Relaxed point defects in TaCu3Se4 (P-43m)

Each is one defect in a periodic cell, named by the atoms that it adds and removes. Nearby atoms may have rearranged, and its site needn't be the most stable one. Unless it was free, the lattice is the bulk crystal's, which may come from another functional.

Hf in place of one Ta atom (Cu36HfSe48Ta11, charge -1), relaxed in r2SCAN:
96
Lattice="5.6663 11.3326 5.6663 5.6663 5.6663 -11.3326 -5.6663 11.3326 -5.6663" pbc="T T T"
Cu -0.003 17.004 -14.154
Se 1.408 15.593 -12.742
Ta 0.001 11.334 -11.334
Cu 2.837 11.336 -11.329
Cu 0.006 14.172 -11.329
Ta -0.002 17 -11.331
Cu 2.833 16.999 -11.331
Cu 2.834 22.665 -11.337
Se 4.256 9.929 -9.922
Se 1.411 12.747 -9.923
Se -1.415 15.588 -9.918
Se 4.254 15.591 -9.921
Se 1.411 18.415 -9.92
Se 4.253 21.255 -9.92
Cu 0.004 11.339 -8.498
Cu 5.665 11.337 -8.498
Cu 0 17.001 -8.497
Cu 5.668 16.998 -8.495
Cu 5.674 22.666 -8.499
Se 4.255 7.082 -7.07
Se 1.414 9.921 -7.083
Se 7.071 9.922 -7.079
Se -1.404 12.748 -7.076
Se 4.256 12.748 -7.075
Se 1.414 15.592 -7.081
Se 7.073 15.591 -7.075
Se 4.255 18.417 -7.076
Se 1.416 21.256 -7.083
Se 7.079 21.254 -7.074
Se 4.263 24.082 -7.079
Ta 0 5.668 -5.666
Cu 2.834 5.673 -5.662
Cu 0.005 8.505 -5.662
Cu 5.664 8.503 -5.663
Cu -2.822 11.338 -5.668
Ta 0.002 11.334 -5.668
Cu 2.835 11.334 -5.666
Ta 5.665 11.334 -5.665
Cu 0.006 14.169 -5.67
Cu 5.667 14.171 -5.665
Ta 0.001 17 -5.667
Cu 2.832 17.005 -5.662
Ta 5.664 17 -5.665
Cu 8.49 17.002 -5.661
Cu 0.003 19.837 -5.666
Cu 5.667 19.837 -5.657
Cu 2.837 22.674 -5.67
Se 1.409 7.082 -4.254
Se -1.407 9.927 -4.257
Se 4.253 9.925 -4.252
Se 1.412 12.748 -4.255
Se 7.078 12.747 -4.26
Se -1.411 15.589 -4.261
Se 4.25 15.59 -4.251
Se 1.405 18.414 -4.254
Se 7.069 18.413 -4.254
Se 4.252 21.263 -4.254
Se -4.215 12.787 -4.214
Se 9.88 15.55 -4.214
Cu 0.004 5.67 -2.83
Cu 0.002 11.333 -2.833
Cu 5.67 11.338 -2.833
Cu -0.005 16.999 -2.832
Cu 5.663 17.007 -2.829
Se 1.453 21.216 -1.454
Se 1.411 4.263 -1.411
Se -1.411 7.084 -1.411
Se 4.257 7.082 -1.41
Se 1.412 9.925 -1.413
Se -1.411 12.745 -1.41
Se 4.256 12.751 -1.411
Se 1.413 15.589 -1.414
Se 7.079 15.597 -1.415
Se -1.411 18.409 -1.41
Se 4.253 18.417 -1.403
Hf 0.001 0.001 0
Cu 0.006 2.845 0.004
Ta 0.001 5.669 0
Cu 2.834 5.67 -0.001
Cu 0.004 8.504 0.002
Ta 0 11.335 0
Cu 2.837 11.333 0.002
Ta 5.669 11.335 -0.002
Cu 0.003 14.167 0.002
Cu 5.677 14.171 -0.001
Ta -0.001 16.999 -0.001
Cu 2.834 17 0.007
Cu 0.001 19.828 -0.002
Se 1.413 7.083 1.413
Se 4.258 9.926 1.407
Se 1.411 12.744 1.411
Se 7.078 12.747 1.404
Se 4.26 15.589 1.413
Se 1.408 18.41 1.408
Cu 5.673 11.337 2.825
Se 4.217 12.787 4.217

Hf in place of one Ta atom (Cu36HfSe48Ta11, atomic moments summing to 0.8 μB), relaxed in r2SCAN:
96
Lattice="5.6663 11.3326 5.6663 5.6663 5.6663 -11.3326 -5.6663 11.3326 -5.6663" pbc="T T T"
Cu -0.001 16.999 -14.151
Se 1.412 15.595 -12.736
Se 4.255 18.413 -12.742
Se 4.252 24.075 -12.743
Ta -0.001 11.337 -11.332
Cu 2.836 11.335 -11.331
Cu 0.004 14.17 -11.327
Ta 0 17.003 -11.325
Cu 2.834 17.003 -11.326
Cu 2.832 22.664 -11.333
Se 4.258 9.932 -9.926
Se 1.412 12.748 -9.921
Se 7.078 12.756 -9.919
Se -1.415 15.589 -9.916
Se 4.253 15.592 -9.921
Se 1.411 18.419 -9.918
Se 4.251 21.255 -9.92
Cu 0.003 11.335 -8.498
Cu 5.67 11.336 -8.498
Cu 0.001 17.002 -8.495
Cu 5.664 17.001 -8.497
Cu 5.667 22.665 -8.497
Se 4.254 7.079 -7.071
Se 1.416 9.922 -7.082
Se 7.076 9.923 -7.079
Se -1.406 12.747 -7.074
Se 4.254 12.748 -7.077
Se 1.411 15.592 -7.079
Se 7.067 15.59 -7.079
Se 4.25 18.42 -7.078
Se 1.413 21.256 -7.085
Se 7.077 21.258 -7.076
Se 4.257 24.084 -7.075
Ta 0.001 5.67 -5.668
Cu 2.833 5.668 -5.662
Cu 0.007 8.504 -5.663
Cu 5.666 8.502 -5.665
Cu -2.821 11.332 -5.665
Ta 0.007 11.336 -5.666
Cu 2.836 11.335 -5.665
Ta 5.665 11.334 -5.667
Cu 0.003 14.169 -5.666
Cu 5.665 14.169 -5.664
Ta 0 17.002 -5.666
Cu 2.83 17.004 -5.664
Ta 5.657 17.002 -5.669
Cu 8.49 16.994 -5.667
Cu 0.004 19.836 -5.666
Cu 5.668 19.835 -5.66
Cu 2.835 22.667 -5.669
Se 1.411 7.08 -4.253
Se -1.402 9.927 -4.255
Se 4.252 9.924 -4.256
Se 7.076 12.749 -4.259
Se 1.415 12.752 -4.255
Se -1.413 15.591 -4.256
Se 4.248 15.59 -4.254
Se 1.407 18.416 -4.255
Se 7.071 18.41 -4.259
Se 4.252 21.259 -4.255
Se -4.214 12.793 -4.213
Se 9.882 15.559 -4.218
Cu 0.001 5.667 -2.83
Cu 0.006 11.337 -2.831
Cu 5.668 11.336 -2.836
Cu -0.002 17 -2.832
Cu 5.663 17.001 -2.831
Se 1.45 21.225 -1.45
Se 1.409 4.265 -1.405
Se -1.414 7.089 -1.413
Se 4.254 7.083 -1.408
Se 1.413 9.925 -1.413
Se 4.254 12.755 -1.415
Se 1.412 15.589 -1.416
Se 7.079 15.592 -1.414
Se 4.256 18.418 -1.408
Hf 0 0.017 -0.002
Cu 0.004 2.843 0.004
Ta 0 5.682 0
Cu 2.834 5.672 0.006
Cu 0.003 8.507 0.002
Ta 0 11.335 0
Cu 2.836 11.336 -0.002
Ta 5.664 11.336 -0.01
Cu 0.003 14.166 0.002
Cu 5.675 14.169 0.001
Ta -0.004 16.995 -0.003
Cu 2.835 16.998 0
Cu -0.001 19.823 -0.002
Se 4.254 9.927 1.401
Se 1.41 12.746 1.411
Se 7.075 12.743 1.405
Se 4.256 15.591 1.409
Se 1.407 18.409 1.405
Cu 5.669 11.329 2.821
Se 4.214 12.794 4.212
